Relaxed structures: Sc2Se2Te

In Sc2Se2Te, every Sc atom was replaced by Al or Ga. Each began in the structure of Sc2Se2Te, and the atoms and the lattice relaxed within its symmetry.

Sc2Se2Te (Immm), relaxed in WC (GPAW):
{"group": "Immm", "cell": {"a": 3.911, "b": 5.322, "c": 12.388}, "sites": [["Sc", "4i", 0, 0, 0.17], ["Se", "4j", 0, 0.5, 0.1827], ["Te", "2b", 0, 0.5, 0.5]]}

Sc2Se2Te (Immm), relaxed in vdW-DF3-opt2 (Quantum ESPRESSO):
{"group": "Immm", "cell": {"a": 3.943, "b": 5.352, "c": 12.444}, "sites": [["Sc", "4i", 0, 0, 0.1702], ["Se", "4j", 0, 0.5, 0.1826], ["Te", "2b", 0, 0.5, 0.5]]}

Sc2Se2Te (Immm), relaxed in r2SCAN+SOC (our DFT code):
{"group": "Immm", "cell": {"a": 3.979, "b": 5.371, "c": 12.655}, "sites": [["Sc", "4i", 0, 0, 0.1679], ["Se", "4j", 0, 0.5, 0.1884], ["Te", "2b", 0, 0.5, 0.5]]}

Sc2Se2Te (Immm), relaxed in LDA (CP2K):
{"group": "Immm", "cell": {"a": 3.874, "b": 5.267, "c": 12.253}, "sites": [["Sc", "4i", 0, 0, 0.1707], ["Se", "4j", 0, 0.5, 0.1816], ["Te", "2b", 0, 0.5, 0.5]]}

Al2Se2Te (Immm), unstable to distortion according to a learned potential, relaxed in WC (GPAW):
{"group": "Immm", "cell": {"a": 3.735, "b": 5.223, "c": 12.115}, "sites": [["Al", "4i", 0, 0, 0.1696], ["Se", "4j", 0, 0.5, 0.1914], ["Te", "2b", 0, 0.5, 0.5]]}

Al2Se2Te (Immm), unstable to distortion according to a learned potential, relaxed in vdW-DF3-opt2 (Quantum ESPRESSO):
{"group": "Immm", "cell": {"a": 3.744, "b": 5.296, "c": 12.102}, "sites": [["Al", "4i", 0, 0, 0.1725], ["Se", "4j", 0, 0.5, 0.1883], ["Te", "2b", 0, 0.5, 0.5]]}

Al2Se2Te (Immm), unstable to distortion according to a learned potential, relaxed in LDA (CP2K):
{"group": "Immm", "cell": {"a": 3.72, "b": 5.17, "c": 12.055}, "sites": [["Al", "4i", 0, 0, 0.169], ["Se", "4j", 0, 0.5, 0.1925], ["Te", "2b", 0, 0.5, 0.5]]}

Ga2Se2Te (Immm), unstable to distortion according to a learned potential, relaxed in PBEsol (our DFT code):
{"group": "Immm", "cell": {"a": 3.663, "b": 5.531, "c": 11.783}, "sites": [["Ga", "4i", 0, 0, 0.1823], ["Se", "4j", 0, 0.5, 0.176], ["Te", "2b", 0, 0.5, 0.5]]}

Ga2Se2Te (Immm), unstable to distortion according to a learned potential, relaxed in WC (GPAW):
{"group": "Immm", "cell": {"a": 3.678, "b": 5.516, "c": 11.714}, "sites": [["Ga", "4i", 0, 0, 0.1829], ["Se", "4j", 0, 0.5, 0.1732], ["Te", "2b", 0, 0.5, 0.5]]}

Ga2Se2Te (Immm), unstable to distortion according to a learned potential, relaxed in vdW-DF3-opt2 (Quantum ESPRESSO):
{"group": "Immm", "cell": {"a": 3.704, "b": 5.611, "c": 11.651}, "sites": [["Ga", "4i", 0, 0, 0.1863], ["Se", "4j", 0, 0.5, 0.1694], ["Te", "2b", 0, 0.5, 0.5]]}

Ga2Se2Te (Immm), unstable to distortion according to a learned potential, relaxed in r2SCAN+SOC (our DFT code):
{"group": "Immm", "cell": {"a": 3.691, "b": 5.616, "c": 12.073}, "sites": [["Ga", "4i", 0, 0, 0.1794], ["Se", "4j", 0, 0.5, 0.1841], ["Te", "2b", 0, 0.5, 0.5]]}

Ga2Se2Te (Immm), unstable to distortion according to a learned potential, relaxed in HSE06 (our DFT code):
{"group": "Immm", "cell": {"a": 3.674, "b": 5.609, "c": 12.158}, "sites": [["Ga", "4i", 0, 0, 0.1786], ["Se", "4j", 0, 0.5, 0.1864], ["Te", "2b", 0, 0.5, 0.5]]}

Ga2Se2Te (Immm), unstable to distortion according to a learned potential, relaxed in HISS (our DFT code):
{"group": "Immm", "cell": {"a": 3.655, "b": 5.602, "c": 12.094}, "sites": [["Ga", "4i", 0, 0, 0.1786], ["Se", "4j", 0, 0.5, 0.1875], ["Te", "2b", 0, 0.5, 0.5]]}

Ga2Se2Te (Immm), unstable to distortion according to a learned potential, relaxed in LDA (CP2K):
{"group": "Immm", "cell": {"a": 3.662, "b": 5.482, "c": 11.621}, "sites": [["Ga", "4i", 0, 0, 0.1836], ["Se", "4j", 0, 0.5, 0.1734], ["Te", "2b", 0, 0.5, 0.5]]}

Ga2Se2Te (Immm), held on the lattice of Sc2Se2Te, relaxed in r2SCAN (our DFT code):
{"group": "Immm", "cell": {"a": 3.982, "b": 5.37, "c": 12.655}, "sites": [["Ga", "4i", 0, 0, 0.1689], ["Se", "4j", 0, 0.5, 0.2004], ["Te", "2b", 0, 0.5, 0.5]]}

Ga2Se2Te (Immm), held on the lattice of Sc2Se2Te, relaxed in PBEsol (our DFT code):
{"group": "Immm", "cell": {"a": 3.916, "b": 5.318, "c": 12.392}, "sites": [["Ga", "4i", 0, 0, 0.1705], ["Se", "4j", 0, 0.5, 0.1949], ["Te", "2b", 0, 0.5, 0.5]]}

Ga2Se2Te (Immm), held on the lattice of Sc2Se2Te, relaxed in WC (GPAW):
{"group": "Immm", "cell": {"a": 3.916, "b": 5.321, "c": 12.378}, "sites": [["Ga", "4i", 0, 0, 0.1702], ["Se", "4j", 0, 0.5, 0.1935], ["Te", "2b", 0, 0.5, 0.5]]}

Ga2Se2Te (Immm), held on the lattice of Sc2Se2Te, relaxed in vdW-DF3-opt2 (Quantum ESPRESSO):
{"group": "Immm", "cell": {"a": 3.948, "b": 5.351, "c": 12.435}, "sites": [["Ga", "4i", 0, 0, 0.1733], ["Se", "4j", 0, 0.5, 0.1897], ["Te", "2b", 0, 0.5, 0.5]]}

Ga2Se2Te (Immm), held on the lattice of Sc2Se2Te, relaxed in r2SCAN+SOC (our DFT code):
{"group": "Immm", "cell": {"a": 3.981, "b": 5.37, "c": 12.652}, "sites": [["Ga", "4i", 0, 0, 0.1697], ["Se", "4j", 0, 0.5, 0.2001], ["Te", "2b", 0, 0.5, 0.5]]}

Ga2Se2Te (Immm), held on the lattice of Sc2Se2Te, relaxed in HSE06 (our DFT code):
{"group": "Immm", "cell": {"a": 3.968, "b": 5.366, "c": 12.673}, "sites": [["Ga", "4i", 0, 0, 0.1683], ["Se", "4j", 0, 0.5, 0.2022], ["Te", "2b", 0, 0.5, 0.5]]}

Ga2Se2Te (Immm), held on the lattice of Sc2Se2Te, relaxed in HISS (our DFT code):
{"group": "Immm", "cell": {"a": 3.974, "b": 5.352, "c": 12.696}, "sites": [["Ga", "4i", 0, 0, 0.1685], ["Se", "4j", 0, 0.5, 0.2041], ["Te", "2b", 0, 0.5, 0.5]]}

Ga2Se2Te (Immm), held on the lattice of Sc2Se2Te, relaxed in LDA (CP2K):
{"group": "Immm", "cell": {"a": 3.879, "b": 5.267, "c": 12.244}, "sites": [["Ga", "4i", 0, 0, 0.1725], ["Se", "4j", 0, 0.5, 0.191], ["Te", "2b", 0, 0.5, 0.5]]}
